Relaxed crystal structures

IrSbTe (Pca21), relaxed in r2SCAN:
{"group": "Pca2_1", "cell": {"a": 6.447, "b": 6.455, "c": 6.444}, "sites": [["Ir", "4a", 0.0024, 0.2472, 0], ["Sb", "4a", 0.1284, 0.1204, 0.3706], ["Te", "4a", 0.1235, 0.6271, 0.1224]]}

OsPTe (P21/c), relaxed in r2SCAN:
{"group": "P2_1/c", "cell": {"a": 6.275, "b": 6.184, "c": 6.273, "beta": 111.77}, "sites": [["Os", "4e", 0.294, 0.0174, 0.2978], ["P", "4e", 0.3581, 0.3572, 0.1693], ["Te", "4e", 0.1574, 0.6202, 0.3617]]}

AgHTe (P213), relaxed in r2SCAN:
{"group": "P2_13", "cell": {"a": 6.846}, "sites": [["Ag", "4a", 0.4533, 0.4533, 0.4533], ["Te", "4a", 0.7719, 0.7719, 0.7719], ["H", "4a", 0.6281, 0.6281, 0.6281]]}

OsPTe (P21/c), relaxed in r2SCAN:
{"group": "P2_1/c", "cell": {"a": 7.003, "b": 5.217, "c": 7.079, "beta": 119.23}, "sites": [["Os", "4e", 0.2016, 0.9935, 0.992], ["P", "4e", 0.9456, 0.3274, 0.8736], ["Te", "4e", 0.4283, 0.2817, 0.8678]]}

AgTeAt (P41), relaxed in r2SCAN:
{"group": "P4_1", "cell": {"a": 9.254, "c": 5.106}, "sites": [["Ag", "4a", 0.3257, 0.0035, 0.24], ["Te", "4a", 0.1386, 0.136, -0.1243], ["At", "4a", 0.5223, 0.7873, 0.0548]]}

OsAsTe (P21/c), relaxed in r2SCAN:
{"group": "P2_1/c", "cell": {"a": 7.062, "b": 5.392, "c": 7.256, "beta": 119.32}, "sites": [["Os", "4e", 0.2119, 0.9978, 1.0003], ["As", "4e", 0.9401, 0.3249, 0.8658], ["Te", "4e", 0.4289, 0.2815, 0.8697]]}

OsAsTe (P21), relaxed in r2SCAN:
{"group": "P2_1", "cell": {"a": 6.384, "b": 6.334, "c": 6.478, "beta": 112.96}, "sites": [["Os", "2a", 0.282, 0.003, 0.0343], ["Os", "2a", 0.7327, 0.0031, 0.4482], ["As", "2a", 0.35, 0.3555, 0.9241], ["As", "2a", 0.8548, 0.3636, 0.3671], ["Te", "2a", 0.1515, 0.6238, 0.124], ["Te", "2a", 0.6601, 0.6286, 0.5674]]}
